Relaxed structures: Fm-3m Pt(111) on Cmcm HfSi2(001)

12 cells of Pt(111) on 3 of HfSi2(001), with [3-2-1] along [1-10]; the film is strained by +2.9% and −3.8% in the plane and +0.7% along its normal. The learned potential PET-MAD placed the film on the substrate, for up to three pairs of terminations. DFT then relaxed up to 6 Å on each side of the interface, with the rest of the substrate held and the rest of the film rigid, and the same atoms of each slab alone.

The interface (Hf21Pt72Si42), relaxed in r2SCAN+rVV10:
135
Lattice="-1.8248 7.271 0 -10.9485 0 0 0 0 38.4" pbc="T T F"
Si -10.944 6.727 6.881
Si -7.294 6.727 6.881
Si -3.645 6.727 6.881
Hf -10.947 1.518 7.147
Hf -7.298 1.518 7.147
Hf -3.648 1.518 7.147
Si -9.118 3.585 7.158
Si -5.469 3.585 7.158
Si -1.819 3.585 7.158
Si -10.946 3.642 8.833
Si -7.297 3.642 8.833
Si -3.647 3.642 8.833
Hf -9.122 5.769 8.805
Hf -5.473 5.769 8.805
Hf -1.823 5.769 8.805
Si -9.122 0.724 8.873
Si -5.473 0.724 8.873
Si -1.823 0.724 8.873
Hf -10.948 1.536 10.702
Hf -7.298 1.536 10.702
Hf -3.649 1.536 10.702
Si -9.121 3.64 10.713
Si -5.472 3.64 10.713
Si -1.822 3.64 10.713
Si -10.947 6.465 10.684
Si -7.297 6.465 10.684
Si -3.648 6.465 10.684
Si -9.124 0.776 12.506
Si -5.474 0.776 12.506
Si -1.825 0.776 12.506
Si -10.948 3.636 12.506
Si -7.299 3.636 12.506
Si -3.65 3.636 12.506
Hf -9.124 5.737 12.506
Hf -5.474 5.737 12.506
Hf -1.825 5.737 12.506
Hf -10.944 1.511 14.333
Hf -7.295 1.498 14.325
Hf -3.657 1.517 14.342
Si -10.937 6.498 14.316
Si -7.308 6.486 14.314
Si -3.659 6.521 14.305
Si -9.12 3.61 14.39
Si -5.478 3.614 14.367
Si -1.821 3.624 14.367
Hf -9.119 5.737 16.122
Hf -5.478 5.765 16.084
Hf -1.837 5.791 16.06
Si -9.118 0.678 16.2
Si -5.471 0.657 16.206
Si -1.832 0.714 16.188
Si -10.978 3.629 16.193
Si -7.289 3.589 16.201
Si -3.633 3.705 16.151
Hf -3.674 1.605 17.881
Hf -7.273 1.379 17.993
Hf -10.965 1.511 17.955
Si -9.067 3.466 18.08
Si -1.95 4.12 18.16
Si -5.351 4.23 18.249
Si -11.262 6.368 18.152
Si -3.706 6.588 18.174
Si -7.026 6.469 18.252
Pt -9.168 5.611 18.917
Pt -3.663 5.021 19.932
Pt -2.115 2.632 19.96
Pt -4.982 2.689 19.968
Pt -3.396 0.248 20.118
Pt -8.973 0.454 20.062
Pt -7.724 2.857 20.139
Pt -10.363 2.952 20.137
Pt -11.843 5.172 20.135
Pt -0.716 0.249 20.199
Pt -6.532 5.174 20.17
Pt -6.156 0.336 20.28
Pt -10.302 1.118 22.446
Pt -2.091 1.117 22.45
Pt -11.798 3.531 22.437
Pt -6.34 3.528 22.449
Pt -3.596 3.517 22.355
Pt -10.543 5.947 22.409
Pt -7.575 1.115 22.453
Pt -4.801 1.113 22.47
Pt -9.068 3.558 22.488
Pt -7.854 5.938 22.477
Pt -5.077 5.914 22.45
Pt -2.344 5.907 22.452
Pt -8.927 1.934 24.735
Pt -6.192 1.936 24.738
Pt -3.451 1.949 24.725
Pt -0.711 1.941 24.737
Pt -4.954 4.345 24.719
Pt -10.452 4.374 24.737
Pt -7.7 4.366 24.748
Pt -2.236 4.352 24.721
Pt -11.968 6.784 24.727
Pt -9.227 6.788 24.728
Pt -6.47 6.788 24.742
Pt -3.747 6.782 24.719
Pt -8.799 0.357 26.993
Pt -6.062 0.357 26.993
Pt -3.325 0.357 26.993
Pt -0.588 0.357 26.993
Pt -10.32 2.78 26.993
Pt -7.583 2.78 26.993
Pt -4.846 2.78 26.993
Pt -2.109 2.78 26.993
Pt -11.841 5.204 26.993
Pt -9.104 5.204 26.993
Pt -6.366 5.204 26.993
Pt -3.629 5.204 26.993
Pt -10.171 1.194 29.254
Pt -7.434 1.194 29.254
Pt -4.696 1.194 29.254
Pt -1.959 1.194 29.254
Pt -11.691 3.618 29.254
Pt -8.954 3.618 29.254
Pt -6.217 3.618 29.254
Pt -3.48 3.618 29.254
Pt -10.475 6.042 29.254
Pt -7.738 6.042 29.254
Pt -5 6.042 29.254
Pt -2.263 6.042 29.254
Pt -8.801 2.039 31.55
Pt -6.064 2.039 31.55
Pt -3.327 2.039 31.55
Pt -0.59 2.039 31.55
Pt -10.322 4.462 31.55
Pt -7.585 4.462 31.55
Pt -4.848 4.462 31.55
Pt -2.11 4.462 31.55
Pt -11.842 6.886 31.55
Pt -9.105 6.886 31.55
Pt -6.368 6.886 31.55
Pt -3.631 6.886 31.55

The strained slab of Fm-3m Pt(111) alone (Pt72), relaxed in r2SCAN+rVV10:
72
Lattice="-1.8248 7.271 0 -10.9485 0 0 0 0 25.6" pbc="T T F"
Pt -8.92 0.228 7.148
Pt -6.182 0.227 7.148
Pt -3.445 0.227 7.149
Pt -0.709 0.228 7.149
Pt -10.439 2.651 7.148
Pt -7.702 2.651 7.148
Pt -4.966 2.651 7.148
Pt -2.228 2.651 7.148
Pt -11.96 5.074 7.149
Pt -9.223 5.075 7.149
Pt -6.486 5.075 7.149
Pt -3.748 5.074 7.149
Pt -10.28 1.082 9.429
Pt -7.543 1.082 9.429
Pt -4.806 1.082 9.429
Pt -2.068 1.082 9.429
Pt -11.8 3.506 9.429
Pt -9.063 3.506 9.429
Pt -6.326 3.506 9.429
Pt -3.589 3.506 9.429
Pt -10.584 5.93 9.429
Pt -7.847 5.93 9.429
Pt -5.109 5.929 9.429
Pt -2.372 5.929 9.429
Pt -8.923 1.929 11.68
Pt -6.185 1.929 11.68
Pt -3.448 1.929 11.68
Pt -0.711 1.929 11.68
Pt -10.443 4.352 11.68
Pt -7.706 4.352 11.68
Pt -4.969 4.352 11.68
Pt -2.232 4.352 11.68
Pt -11.964 6.776 11.68
Pt -9.227 6.776 11.68
Pt -6.489 6.776 11.68
Pt -3.752 6.776 11.68
Pt -8.774 0.341 13.931
Pt -6.036 0.341 13.931
Pt -3.299 0.341 13.931
Pt -0.562 0.341 13.931
Pt -10.294 2.765 13.931
Pt -7.557 2.765 13.931
Pt -4.82 2.765 13.931
Pt -2.083 2.765 13.931
Pt -11.815 5.189 13.931
Pt -9.078 5.189 13.931
Pt -6.341 5.189 13.931
Pt -3.603 5.189 13.931
Pt -10.145 1.179 16.192
Pt -7.408 1.179 16.192
Pt -4.671 1.179 16.192
Pt -1.933 1.179 16.192
Pt -11.665 3.603 16.192
Pt -8.928 3.603 16.192
Pt -6.191 3.603 16.192
Pt -3.454 3.603 16.192
Pt -10.449 6.026 16.192
Pt -7.712 6.026 16.192
Pt -4.975 6.026 16.192
Pt -2.238 6.026 16.192
Pt -8.775 2.023 18.488
Pt -6.038 2.023 18.488
Pt -3.301 2.023 18.488
Pt -0.564 2.023 18.488
Pt -10.296 4.447 18.488
Pt -7.559 4.447 18.488
Pt -4.822 4.447 18.488
Pt -2.085 4.447 18.488
Pt -11.817 6.871 18.488
Pt -9.08 6.871 18.488
Pt -6.343 6.871 18.488
Pt -3.605 6.871 18.488
